Relaxed point defects in La2Hf2O7 (Fd-3m)

Each is one defect in a periodic cell, named by the atoms that it adds and removes. Nearby atoms may have rearranged, and its site needn't be the most stable one. Unless it was free, the lattice is the bulk crystal's, which may come from another functional.

One interstitial Cu atom (CuHf16La16O56, atomic moments summing to 0.7 μB), loosely relaxed in r2SCAN:
89
Lattice="0 10.7741 0 -10.7741 0 0 0 0 10.7741" pbc="T T T"
La -0.037 0.023 0.005
La -5.364 5.347 0.005
O -1.359 4.028 0.695
O -6.735 9.426 0.83
O -1.915 1.268 1.25
O -4.121 3.47 1.248
O -6.295 1.331 1.314
O -9.456 1.367 1.345
O -7.22 6.741 1.33
O -4.022 6.706 1.345
O -9.421 8.94 1.329
O -4.056 9.868 1.315
O -9.46 4.559 1.375
O -0.831 6.701 1.376
O -6.781 4.041 1.797
O -1.346 9.381 1.797
Cu -2.803 2.588 2.567
Hf -5.517 2.692 2.674
La -10.726 2.778 2.749
Hf -8.079 5.419 2.687
Hf -10.743 8.083 2.686
La -5.405 8.059 2.662
Hf -2.695 10.646 2.674
La -8.106 10.76 2.664
La -2.615 5.437 2.756
O -4.118 1.27 3.454
O -9.409 6.752 3.547
O -1.36 0.718 4.01
O -6.781 1.815 4.024
O -4.674 4.029 4.009
O -8.87 4.065 4.046
O -6.718 6.275 4.022
O -1.324 7.292 4.044
O -9.888 9.444 4.021
O -6.719 9.445 4.011
O -3.572 9.382 4.025
O -1.18 4.208 4.19
O -9.46 1.395 4.535
O -3.993 6.702 4.537
La -5.363 0.024 5.332
Hf -0.004 0.006 5.365
Hf -8.08 2.706 5.4
La -2.613 2.773 5.419
Hf -5.383 5.383 5.366
La -8.039 8.122 5.398
Hf -2.681 8.083 5.401
La -10.688 5.471 5.455
O -6.717 4.039 6.26
O -1.348 9.446 6.259
O -7.221 1.349 6.722
O -4.02 1.365 6.689
O -0.83 1.395 6.683
O -9.409 3.569 6.733
O -3.993 4.556 6.682
O -6.234 6.74 6.723
O -1.818 6.752 6.733
O -4.038 8.941 6.723
O -9.421 9.928 6.722
O -9.347 6.813 6.797
O -6.729 9.432 7.216
O -1.322 4.064 7.271
La -5.401 2.678 8.04
La -2.707 10.76 8.043
Hf -8.078 -0.001 8.064
Hf -10.743 2.707 8.062
La -8.038 5.415 8.108
Hf -2.681 5.418 8.061
La -10.747 8.122 8.104
Hf -5.388 8.084 8.064
O -9.42 1.349 8.919
O -4.038 6.74 8.919
O -6.735 0.848 9.409
O -1.346 1.815 9.361
O -9.885 4.039 9.425
O -6.717 4.025 9.427
O -3.571 4.042 9.361
O -1.348 6.275 9.426
O -6.729 7.234 9.413
O -8.928 9.432 9.413
O -4.539 9.426 9.409
O -1.36 9.444 9.427
O -4.055 1.331 9.853
O -9.421 6.741 9.907
Hf -2.695 2.692 10.626
La -8.104 2.679 10.74
La -2.707 8.059 10.739
Hf -0.004 5.384 10.759
Hf -8.078 8.083 10.754
Hf -5.39 10.771 10.755

One interstitial Cu atom (CuHf16La16O56, charge +2, atomic moments summing to 0.9 μB), loosely relaxed in r2SCAN:
89
Lattice="0 10.7741 0 -10.7741 0 0 0 0 10.7741" pbc="T T T"
La -8.085 2.706 0.002
Hf -2.731 2.745 0.036
La -2.698 8.09 0.014
O -6.691 9.375 0.838
O -1.371 4.089 0.866
O -7.304 6.668 1.246
O -9.431 1.351 1.344
O -9.455 4.509 1.336
O -9.392 8.961 1.346
O -4.01 9.896 1.317
O -6.261 1.264 1.361
O -1.892 1.383 1.374
O -4.141 3.668 1.441
O -4.127 6.605 1.435
O -0.794 6.76 1.357
O -1.312 9.432 1.841
O -6.777 3.953 1.905
Cu -5.229 5.091 2.532
Hf -8.163 5.38 2.639
Hf -5.428 2.471 2.734
La -0.003 2.661 2.721
La -2.409 5.512 2.68
Hf -10.706 8.126 2.701
La -5.347 8.201 2.658
La -8.117 10.748 2.694
Hf -2.66 10.749 2.689
O -4.056 1.263 3.568
O -9.317 6.795 3.57
O -6.445 6.018 3.751
O -1.359 0.854 4.05
O -1.27 7.257 4.048
O -6.742 9.414 4.05
O -3.526 9.375 3.997
O -9.917 9.474 4.047
O -6.76 1.774 4.069
O -4.584 3.959 4.078
O -1.317 4.037 4.067
O -8.939 4.069 4.054
O -9.453 1.378 4.543
O -3.944 6.673 4.608
Hf -0.023 0.032 5.409
Hf -8.096 2.713 5.401
La -2.694 2.702 5.388
La -10.749 5.372 5.434
Hf -2.667 8.077 5.391
La -5.394 10.751 5.425
Hf -5.332 5.382 5.468
La -8.152 8.213 5.46
O -6.747 4.069 6.246
O -1.34 9.445 6.269
O -6.265 6.794 6.625
O -4.038 1.349 6.736
O -9.438 3.552 6.743
O -9.443 6.768 6.745
O -4.04 8.965 6.698
O -9.423 9.939 6.729
O -7.246 1.38 6.761
O -0.872 1.36 6.759
O -4.03 4.506 6.759
O -1.812 6.745 6.753
O -1.337 4.058 7.23
O -6.741 9.476 7.227
La -8.129 5.371 8.047
Hf -5.394 8.128 8.011
Hf -8.104 0.033 8.104
La -2.686 0.013 8.081
La -5.412 2.66 8.084
Hf -0.022 2.703 8.102
Hf -2.661 5.394 8.072
La -0.022 8.096 8.104
O -4.052 6.76 8.863
O -9.454 1.36 8.951
O -6.741 7.26 9.349
O -6.743 0.855 9.44
O -6.759 4.041 9.4
O -9.92 4.059 9.417
O -8.963 9.447 9.423
O -4.531 9.43 9.396
O -1.386 1.915 9.465
O -3.558 4.091 9.451
O -1.383 6.257 9.464
O -1.39 9.425 9.477
O -9.449 6.747 9.89
O -4.067 1.382 9.962
La -5.372 5.522 10.487
Hf -10.767 5.394 10.741
Hf -8.084 8.075 10.748
Hf -5.381 10.747 10.74
La -10.771 0.019 10.768

One interstitial Cu atom (CuHf32La32O112, charge +1), relaxed in r2SCAN:
177
Lattice="-10.7741 0 10.7741 0 10.7741 10.7741 -10.7741 10.7741 0" pbc="T T T"
La -5.387 5.387 0.001
O -1.838 1.347 1.347
O -4.041 3.541 1.347
O -7.233 6.733 1.348
O -9.428 8.936 1.347
Hf -5.387 2.693 2.694
Hf -8.081 5.386 2.694
La -2.695 5.387 2.694
Hf -10.759 8.095 2.7
La -5.387 8.079 2.694
Hf -13.452 10.789 2.7
La -8.088 10.769 2.697
La -10.779 13.461 2.697
O -4.04 1.344 3.544
O -9.43 6.734 3.544
O -4.536 4.038 4.042
O -1.348 4.041 4.039
O -6.735 6.238 4.042
O -9.922 9.431 4.039
O -6.732 9.426 4.039
O -12.116 11.626 4.038
O -4.041 6.733 4.54
O -9.427 12.121 4.538
La -5.396 0.012 5.409
Hf -8.079 2.695 5.386
La -2.697 2.698 5.382
La -10.762 5.379 5.409
Hf -5.387 5.386 5.388
Hf -13.471 8.077 5.398
La -8.075 8.076 5.382
Hf -10.772 10.776 5.394
La -5.391 10.77 5.394
Hf -8.08 13.468 5.387
La -10.779 16.157 5.394
O -6.736 4.037 6.239
O -12.116 9.431 6.245
O -7.228 1.345 6.737
O -9.429 3.547 6.736
O -4.04 4.537 6.737
O -12.604 6.735 6.74
O -9.425 6.739 6.732
O -6.237 6.734 6.736
O -1.838 6.734 6.735
O -14.812 8.945 6.74
O -4.04 8.937 6.734
O -9.424 9.923 6.731
O -14.809 12.123 6.732
O -11.625 12.124 6.73
O -7.232 12.122 6.734
O -9.427 14.317 6.733
O -6.732 9.432 7.228
O -12.117 14.816 7.228
Hf -13.459 5.388 8.088
La -8.103 5.378 8.068
Hf -16.159 8.089 8.088
La -10.772 8.088 8.079
Hf -5.393 8.096 8.066
La -13.46 10.775 8.079
Hf -8.087 10.776 8.079
La -2.699 10.769 8.086
La -16.169 13.446 8.069
Hf -10.772 13.46 8.079
La -5.391 13.46 8.085
Hf -13.453 16.155 8.066
La -8.087 16.158 8.085
La -10.779 18.849 8.086
O -9.425 1.348 8.939
O -14.817 6.731 8.917
O -4.036 6.738 8.937
O -9.423 12.124 8.932
O -9.925 4.039 9.424
O -6.754 4.021 9.403
O -12.128 6.237 9.434
O -6.723 7.225 9.427
O -15.311 9.42 9.435
O -12.124 9.424 9.43
O -8.938 9.431 9.423
O -4.533 9.418 9.437
O -17.509 11.623 9.424
O -6.732 11.626 9.423
O -12.116 12.609 9.423
O -14.323 14.824 9.427
O -9.921 14.816 9.423
O -6.733 14.816 9.429
O -12.129 17.014 9.436
O -1.376 9.398 9.457
O -9.434 6.736 9.91
O -14.813 12.115 9.91
O -4.041 12.121 9.919
O -9.428 17.508 9.918
La -5.357 5.42 10.59
Hf -13.468 2.697 10.774
La -8.09 2.684 10.762
Hf -10.781 5.388 10.766
Hf -18.85 8.081 10.774
La -13.468 8.08 10.775
Hf -8.091 8.077 10.777
Hf -16.159 10.767 10.766
La -10.773 10.776 10.767
Hf -5.393 10.788 10.759
Hf -13.471 13.457 10.778
La -8.075 13.473 10.778
Hf -10.759 16.155 10.759
La -13.476 18.847 10.783
La -10.779 21.543 10.78
O -12.124 4.042 11.621
O -17.505 9.423 11.621
O -6.723 9.426 11.63
O -12.12 14.824 11.629
O -9.438 4.509 12.115
O -14.813 6.735 12.119
O -11.611 6.731 12.124
O -7.311 6.735 12.117
O -9.433 8.945 12.119
O -14.817 9.938 12.124
O -4.036 9.918 12.117
O -20.205 12.117 12.116
O -17.039 12.11 12.115
O -12.603 12.114 12.119
O -9.425 12.122 12.115
O -6.237 12.118 12.121
O -14.809 14.237 12.12
O -9.43 15.311 12.12
O -11.63 17.512 12.116
O -14.909 17.412 12.215
O -12.128 9.42 12.618
O -6.735 14.812 12.616
O -12.13 20.192 12.614
O -17.488 14.833 12.656
La -5.354 8.263 13.437
Cu -16.109 16.211 13.416
La -13.283 16.191 13.433
Hf -8.163 5.397 13.457
Hf -10.781 8.089 13.466
Hf -13.459 10.767 13.466
La -8.102 10.785 13.476
Hf -16.15 13.384 13.458
La -10.761 13.445 13.477
O -9.438 6.74 14.346
O -14.808 12.109 14.347
O -12.124 7.233 14.812
O -14.314 9.423 14.812
O -9.924 9.43 14.816
O -6.753 9.452 14.834
O -12.117 11.623 14.816
O -17.509 12.595 14.816
O -6.736 12.615 14.818
O -19.726 14.812 14.816
O -15.349 14.834 14.795
O -12.096 14.795 14.833
O -8.932 14.811 14.817
O -17.488 16.973 14.794
O -12.121 17.998 14.804
O -14.323 20.201 14.804
O -9.43 12.119 15.308
O -14.814 17.512 15.392
Hf -13.467 8.08 16.157
La -8.09 8.092 16.171
Hf -10.778 10.769 16.165
La -13.456 13.458 16.171
Hf -16.151 16.171 16.243
O -12.12 9.426 17.024
O -17.509 14.812 17.033
O -9.426 9.917 17.507
O -14.81 12.117 17.512
O -11.632 12.122 17.506
O -14.808 15.283 17.519
O -20.205 17.512 17.512
O -17.04 17.514 17.519
O -12.117 14.812 18.005
O -17.509 20.205 18.005
Hf -10.778 13.463 18.859
Hf -18.859 21.544 18.859
O -12.121 12.604 20.202
O -14.314 14.816 20.205
O -17.506 18.007 20.205
O -19.717 20.201 20.202

One interstitial P atom (Hf16La16O56P, charge -3), loosely relaxed in r2SCAN:
89
Lattice="0 10.7741 0 -10.7741 0 0 0 0 10.7741" pbc="T T T"
La -10.773 0.001 0.013
Hf -5.365 0.014 0.001
Hf -10.757 5.408 0
La -5.382 5.405 0.011
O -1.389 4.082 0.82
O -6.691 9.383 0.824
O -3.903 6.868 1.209
O -9.42 1.35 1.312
O -1.764 1.337 1.326
O -4.011 3.209 1.334
O -7.572 6.746 1.319
O -0.831 6.776 1.301
O -9.436 9.007 1.327
O -3.997 9.939 1.303
O -6.209 1.229 1.408
O -9.544 4.557 1.405
O -7.097 3.674 1.638
O -1.331 9.442 1.82
La -8.008 0.06 2.639
La -10.711 2.762 2.64
Hf -2.694 0.017 2.669
Hf -5.42 2.763 2.725
Hf -8.013 5.35 2.724
La -2.703 5.395 2.672
Hf -10.759 8.078 2.67
La -5.358 8.078 2.683
P -5.482 5.296 2.789
O -4.104 1.228 3.515
O -9.546 6.668 3.511
O -1.361 0.842 4.049
O -1.288 4.074 4.004
O -1.39 7.263 3.999
O -3.508 9.384 3.998
O -6.698 9.483 4.004
O -6.754 1.822 4.058
O -8.956 4.017 4.057
O -9.931 9.41 4.05
O -4.339 3.674 4.407
O -7.107 6.427 4.411
O -9.426 1.345 4.517
O -4.024 6.759 4.881
La -5.339 0.059 5.314
La -10.715 5.44 5.313
Hf -5.421 5.354 5.321
Hf -10.766 0.006 5.374
Hf -8.09 2.684 5.393
La -2.588 2.678 5.402
Hf -2.669 8.103 5.413
La -8.095 8.183 5.4
O -6.754 4.018 6.26
O -1.322 9.452 6.272
O -7.211 1.346 6.728
O -4.011 1.349 6.729
O -0.797 1.35 6.728
O -9.427 3.562 6.728
O -9.424 6.764 6.727
O -1.766 6.751 6.742
O -4.021 9.011 6.744
O -9.423 9.975 6.729
O -4.104 4.563 6.853
O -6.211 6.67 6.854
O -1.363 4.03 7.243
O -6.743 9.412 7.242
La -5.334 2.766 8.022
La -8.012 5.438 8.016
Hf -8.067 0.008 8.07
La -2.706 0.002 8.08
Hf -10.765 2.707 8.069
Hf -2.695 5.41 8.066
La -10.769 8.066 8.076
Hf -5.363 8.08 8.065
O -9.422 1.352 8.871
O -3.996 6.778 8.913
O -6.744 0.842 9.442
O -1.321 1.816 9.403
O -9.93 4.03 9.439
O -6.699 4.077 9.365
O -1.332 6.261 9.413
O -4.511 9.442 9.413
O -8.959 9.453 9.403
O -1.293 9.477 9.376
O -3.513 4.083 9.473
O -6.689 7.265 9.473
O -4.022 1.339 9.848
O -9.436 6.753 9.843
La -8.095 2.681 10.665
La -2.642 8.13 10.723
Hf -2.67 2.67 10.751
Hf -8.104 8.103 10.752

One interstitial P atom (Hf16La16O56P, charge -1), loosely relaxed in r2SCAN:
89
Lattice="0 10.7741 0 -10.7741 0 0 0 0 10.7741" pbc="T T T"
La -10.716 0.006 0.011
La -8.07 2.742 0.022
La -5.386 5.439 0.013
La -2.645 8.09 0.03
O -1.309 4.089 0.233
O -6.711 9.454 0.802
O -6.206 1.348 1.326
O -7.251 6.733 1.336
O -9.433 8.916 1.334
O -4.043 9.95 1.329
O -9.367 1.379 1.37
O -4.231 3.896 1.446
O -9.483 4.576 1.36
O -0.806 6.681 1.357
O -4.011 6.787 1.371
O -1.471 1.15 1.492
P -2.838 2.457 1.814
O -6.83 3.961 1.928
O -1.434 9.323 1.933
La -8.059 0.025 2.694
Hf -5.388 2.62 2.724
La -10.764 2.69 2.749
Hf -8.087 5.379 2.691
La -2.721 5.357 2.733
La -5.368 8.093 2.694
Hf -0.01 8.072 2.692
Hf -2.777 10.75 2.744
O -9.417 6.744 3.601
O -4.272 1.123 3.886
O -6.837 1.846 3.989
O -6.724 6.255 4.024
O -3.564 9.321 4.003
O -9.904 9.438 4.026
O -6.739 9.423 4.037
O -1.458 0.807 4.137
O -4.56 3.944 4.114
O -8.942 4.069 4.055
O -1.319 7.222 4.056
O -1.289 4.099 4.18
O -9.485 1.376 4.491
O -4.011 6.674 4.49
La -2.766 2.612 5.274
Hf -0.011 0 5.385
Hf -8.105 2.701 5.357
La -10.728 5.442 5.361
Hf -5.384 5.378 5.382
La -8.088 8.082 5.356
Hf -2.686 8.051 5.359
La -5.431 10.725 5.485
O -6.743 4.032 6.222
O -1.354 9.414 6.228
O -7.272 1.343 6.711
O -0.764 1.382 6.704
O -9.46 3.56 6.692
O -4.005 4.621 6.696
O -6.21 6.736 6.731
O -1.827 6.701 6.691
O -9.393 6.773 6.745
O -4.043 8.89 6.714
O -9.424 9.949 6.732
O -4.035 1.351 6.772
O -6.746 9.418 7.296
O -1.391 4.001 7.599
La -5.437 2.713 8.031
La -2.678 10.728 8.041
Hf -8.081 0.012 8.097
Hf -10.695 2.693 8.067
La -8.06 5.417 8.093
Hf -2.7 5.472 8.063
La -10.747 8.107 8.095
Hf -5.376 8.081 8.098
O -9.386 1.362 8.995
O -4.025 6.784 8.993
O -1.272 1.631 9.337
O -3.778 4.13 9.322
O -6.712 0.878 9.405
O -9.745 4.078 9.382
O -6.723 4.069 9.437
O -1.312 6.419 9.38
O -6.715 7.245 9.432
O -1.318 9.445 9.445
O -8.921 9.451 9.434
O -4.509 9.455 9.403
O -4.031 1.365 9.743
O -9.376 6.788 9.822
Hf -2.618 2.797 10.236
Hf -5.343 0.044 10.735
Hf -10.713 5.452 10.688
Hf -8.055 8.11 10.768

One interstitial P atom (Hf16La16O56P, charge +1), loosely relaxed in r2SCAN:
89
Lattice="0 10.7741 0 -10.7741 0 0 0 0 10.7741" pbc="T T T"
Hf -2.707 2.719 0.047
O -1.358 4.093 0.819
O -6.696 9.43 0.826
O -3.812 6.891 1.189
O -9.395 1.372 1.341
O -9.467 4.424 1.293
O -7.485 6.742 1.343
O -9.42 9 1.328
O -4.013 9.95 1.281
O -6.227 1.407 1.354
O -1.828 1.361 1.374
O -0.657 6.702 1.379
O -4.008 3.516 1.502
O -1.326 9.425 1.783
O -6.725 4.189 2.013
La -5.306 8.193 2.545
Hf -8.43 5.447 2.635
La -2.554 5.485 2.589
La -8.054 0.024 2.691
La -0.037 2.64 2.709
Hf -10.768 8.156 2.68
Hf -2.665 10.731 2.668
P -5.68 5.262 2.79
Hf -5.303 2.608 2.871
O -4.098 1.151 3.497
O -9.468 6.786 3.654
O -6.719 6.027 3.881
O -3.531 9.317 3.947
O -6.814 1.799 4.022
O -9.008 4.054 4.023
O -1.356 4.062 4.021
O -1.357 7.263 3.989
O -6.696 9.396 4.013
O -9.879 9.46 4.031
O -1.375 0.824 4.062
O -9.48 1.369 4.531
O -4.018 6.581 4.548
O -4.563 3.419 4.667
Hf -8.132 2.696 5.38
La -0.041 5.376 5.439
Hf -2.708 8.033 5.359
La -8.091 8.163 5.416
La -5.379 10.771 5.383
Hf -0.009 10.754 5.388
La -2.589 2.628 5.45
Hf -5.302 5.213 5.476
O -1.351 9.392 6.188
O -6.815 4.059 6.277
O -7.255 1.363 6.719
O -9.48 3.544 6.709
O -9.402 6.739 6.707
O -6.227 6.729 6.666
O -1.836 6.7 6.715
O -4.056 8.937 6.67
O -9.407 9.903 6.711
O -4.034 1.306 6.771
O -0.809 1.296 6.785
O -4.104 4.584 6.935
O -6.744 9.443 7.209
O -1.377 4.017 7.266
La -8.063 5.389 8.046
La -10.731 8.093 8.048
Hf -5.387 8.1 8.017
Hf -8.077 0.02 8.065
La -2.69 0.011 8.076
La -5.384 2.694 8.078
Hf -0.007 2.692 8.101
Hf -2.667 5.411 8.124
O -4.013 6.802 8.899
O -9.407 1.37 8.952
O -1.242 9.507 9.346
O -6.742 0.873 9.415
O -9.878 4.053 9.393
O -6.698 4.072 9.446
O -1.326 6.298 9.43
O -6.695 7.263 9.426
O -8.942 9.456 9.399
O -4.535 9.486 9.368
O -1.35 1.889 9.46
O -3.531 4.135 9.541
O -4.052 1.405 9.913
O -9.42 6.754 9.856
La -5.31 5.546 10.646
La -2.662 8.211 10.646
La -8.08 2.674 10.701
Hf -10.767 5.4 10.7
Hf -8.102 8.109 10.748
La -10.73 0.035 10.757
Hf -5.386 0.06 10.757

One interstitial P atom (Hf16La16O56P, charge +3), loosely relaxed in r2SCAN:
89
Lattice="0 10.7741 0 -10.7741 0 0 0 0 10.7741" pbc="T T T"
Hf -2.704 2.701 0.011
Hf -8.073 8.069 0.01
O -1.376 4.092 0.836
O -6.681 9.396 0.836
O -3.871 6.902 1.181
O -6.323 1.332 1.293
O -9.42 1.354 1.344
O -9.441 4.451 1.294
O -0.733 6.732 1.347
O -4.042 10.039 1.348
O -1.826 1.367 1.359
O -4.09 3.451 1.394
O -7.321 6.682 1.392
O -9.406 8.947 1.358
O -1.336 9.436 1.808
O -6.632 4.14 2.196
Hf -5.344 2.367 2.649
Hf -8.405 5.43 2.65
La -2.55 5.504 2.577
La -5.268 8.223 2.579
La -0.036 2.655 2.705
Hf -0.007 8.14 2.688
La -8.118 10.737 2.704
Hf -2.633 10.764 2.688
P -5.613 5.16 2.919
O -3.987 1.333 3.629
O -9.439 6.786 3.628
O -4.883 4.143 3.936
O -6.629 5.89 3.937
O -1.323 0.86 4.042
O -6.725 1.778 4.031
O -8.996 4.049 4.031
O -1.407 4.056 4.025
O -1.377 7.249 3.986
O -6.717 9.367 4.025
O -3.523 9.395 3.986
O -9.913 9.451 4.042
O -9.42 1.352 4.547
O -4.088 6.684 4.623
Hf -10.772 0 5.387
Hf -8.081 2.692 5.385
La -0.035 5.376 5.422
Hf -2.703 8.07 5.378
La -5.399 10.738 5.423
La -2.569 2.624 5.453
La -8.15 8.204 5.451
Hf -5.342 5.43 5.712
O -1.348 9.426 6.211
O -6.725 4.05 6.302
O -0.864 1.349 6.729
O -7.247 1.352 6.727
O -4.044 1.355 6.724
O -9.421 3.526 6.726
O -3.986 4.451 6.747
O -9.419 6.73 6.723
O -1.827 6.72 6.712
O -6.322 6.786 6.747
O -4.052 8.948 6.713
O -9.424 9.909 6.729
O -1.323 4.037 7.222
O -6.736 9.449 7.222
Hf -8.083 0 8.078
La -2.677 0.019 8.06
Hf -10.773 2.69 8.079
La -5.397 2.657 8.117
La -8.12 5.375 8.115
Hf -2.633 5.392 8.09
La -10.753 8.096 8.061
Hf -5.381 8.139 8.089
O -4.041 6.731 8.815
O -9.424 1.349 8.942
O -1.272 9.501 9.349
O -6.737 0.86 9.403
O -1.348 1.87 9.428
O -9.912 4.035 9.403
O -1.335 6.269 9.417
O -8.904 9.426 9.429
O -4.504 9.438 9.417
O -6.715 4.059 9.488
O -3.523 4.093 9.459
O -6.679 7.252 9.46
O -4.053 1.368 9.905
O -9.406 6.72 9.903
La -8.146 2.628 10.648
La -5.269 5.505 10.631
Hf -0.007 5.391 10.713
La -2.606 8.169 10.683
Hf -5.382 10.765 10.715
La -10.755 0.02 10.756

One interstitial P atom (Hf16La16O56P, charge +5), loosely relaxed in r2SCAN:
89
Lattice="0 10.7741 0 -10.7741 0 0 0 0 10.7741" pbc="T T T"
O -1.345 4.041 0.842
O -6.734 9.427 0.843
O -9.442 1.33 1.323
O -6.27 1.331 1.327
O -4.024 3.577 1.328
O -9.442 4.504 1.325
O -7.195 6.748 1.327
O -4.025 6.747 1.324
O -1.856 1.366 1.363
O -0.838 6.715 1.361
O -9.407 8.917 1.362
O -4.059 9.935 1.361
O -1.347 9.427 1.819
O -6.736 4.038 2.306
Hf -5.205 2.512 2.504
Hf -8.263 5.57 2.506
La -0.099 2.628 2.627
La -2.59 5.455 2.624
La -5.316 8.182 2.625
La -8.145 10.674 2.627
Hf -0.028 8.108 2.69
Hf -2.666 10.746 2.69
O -4.025 1.332 3.571
O -9.442 6.749 3.57
O -1.349 0.847 4.04
O -6.734 2.308 4.039
O -8.469 4.039 4.037
P -6.74 4.037 4.034
O -5.008 4.039 4.038
O -1.347 4.04 4.036
O -6.736 5.768 4.036
O -1.347 7.24 4.036
O -9.927 9.427 4.037
O -6.733 9.423 4.037
O -3.534 9.429 4.037
O -9.445 1.331 4.499
O -4.025 6.749 4.498
La -0.109 5.452 5.447
Hf -2.667 8.107 5.384
La -5.323 10.666 5.45
Hf -0.028 10.745 5.384
La -2.59 2.635 5.45
La -8.145 8.182 5.451
Hf -8.265 2.509 5.566
Hf -5.202 5.57 5.567
O -6.737 4.04 5.767
O -1.347 9.428 6.258
O -7.198 1.331 6.745
O -4.025 1.331 6.739
O -0.839 1.365 6.712
O -9.443 3.578 6.745
O -4.025 4.504 6.744
O -9.444 6.747 6.741
O -6.269 6.75 6.744
O -1.858 6.714 6.71
O -4.06 8.917 6.71
O -9.409 9.935 6.711
O -1.346 4.04 7.237
O -6.735 9.426 7.236
Hf -0.028 2.694 8.105
Hf -2.667 5.387 8.103
Hf -5.386 8.107 8.103
La -0.017 8.09 8.09
Hf -8.08 10.746 8.105
La -2.683 10.756 8.088
La -5.319 2.628 8.178
La -8.141 5.452 8.174
O -9.408 1.365 8.913
O -4.06 6.714 8.91
O -6.733 0.846 9.424
O -1.346 1.82 9.424
O -9.926 4.04 9.423
O -6.732 4.041 9.421
O -3.533 4.039 9.423
O -1.347 6.259 9.423
O -6.733 7.24 9.423
O -8.954 9.428 9.425
O -4.516 9.427 9.424
O -1.347 9.427 9.424
O -4.059 1.366 9.929
O -9.408 6.715 9.927
La -8.142 2.632 10.668
Hf -2.666 2.693 10.743
Hf -0.027 5.387 10.741
La -5.319 5.453 10.661
Hf -8.08 8.107 10.741
Hf -5.386 10.746 10.742
La -2.682 8.095 10.753
La -0.018 10.758 10.755

One interstitial P atom (Hf16La16O56P, charge -2, atomic moments summing to 0.7 μB), loosely relaxed in r2SCAN:
89
Lattice="0 10.7741 0 -10.7741 0 0 0 0 10.7741" pbc="T T T"
La -2.661 8.112 0.04
O -1.348 4.055 0.791
O -6.72 9.425 0.791
O -1.745 1.316 1.323
O -9.394 1.375 1.313
O -3.953 6.819 1.284
O -0.778 6.786 1.297
O -9.453 9.019 1.327
O -3.984 9.997 1.293
O -6.212 1.268 1.385
O -3.898 3.24 1.425
O -6.858 3.907 1.432
O -9.499 4.559 1.38
O -7.516 6.853 1.398
O -1.351 9.422 1.858
La -8.03 0.026 2.643
La -10.741 2.737 2.646
Hf -5.331 2.596 2.727
La -2.839 5.269 2.723
Hf -8.172 5.442 2.723
La -5.485 7.932 2.743
Hf -0.008 8.09 2.681
Hf -2.683 10.766 2.68
P -5.76 5.008 2.772
O -4.054 1.237 3.599
O -9.53 6.719 3.59
O -1.342 0.86 4.043
O -6.737 1.813 4.038
O -8.955 4.036 4.036
O -1.286 4.061 4.006
O -1.367 7.259 4.026
O -9.914 9.43 4.043
O -3.513 9.399 4.019
O -6.708 9.487 4.01
O -4.17 3.818 4.349
O -6.951 6.609 4.34
O -9.426 1.35 4.508
O -4.045 6.731 4.633
La -0.013 5.45 5.339
La -5.328 10.768 5.346
Hf -10.767 0.005 5.373
La -2.567 2.648 5.421
Hf -8.085 2.687 5.36
Hf -5.413 5.36 5.369
Hf -2.688 8.084 5.379
La -8.123 8.207 5.422
O -6.751 4.026 6.213
O -1.341 9.434 6.239
O -4.012 1.33 6.734
O -0.787 1.342 6.739
O -7.224 1.352 6.719
O -9.424 3.55 6.716
O -1.83 6.728 6.73
O -9.448 6.762 6.729
O -4.045 8.946 6.727
O -9.431 9.988 6.739
O -4.122 4.597 6.862
O -6.184 6.656 6.856
O -1.366 4.029 7.265
O -6.744 9.412 7.262
La -5.352 2.731 8.025
La -8.049 5.413 8.015
Hf -8.065 0.025 8.071
Hf -10.752 2.709 8.07
Hf -2.706 5.403 8.093
Hf -5.371 8.071 8.086
La -0.014 8.067 8.094
La -2.707 10.761 8.094
O -9.409 1.366 8.905
O -4.005 6.773 8.952
O -6.701 4.077 9.321
O -6.729 0.876 9.423
O -1.311 1.803 9.399
O -9.902 4.046 9.42
O -1.328 6.268 9.412
O -4.508 9.447 9.408
O -8.97 9.463 9.4
O -1.321 9.453 9.418
O -3.531 4.08 9.496
O -6.697 7.248 9.488
O -4.02 1.35 9.85
O -9.427 6.756 9.848
La -8.076 2.701 10.67
Hf -2.646 2.658 10.748
La -5.375 5.433 10.712
Hf -8.116 8.128 10.747
La -10.753 0.022 10.766
Hf -5.363 0.004 10.762
Hf -10.768 5.411 10.762
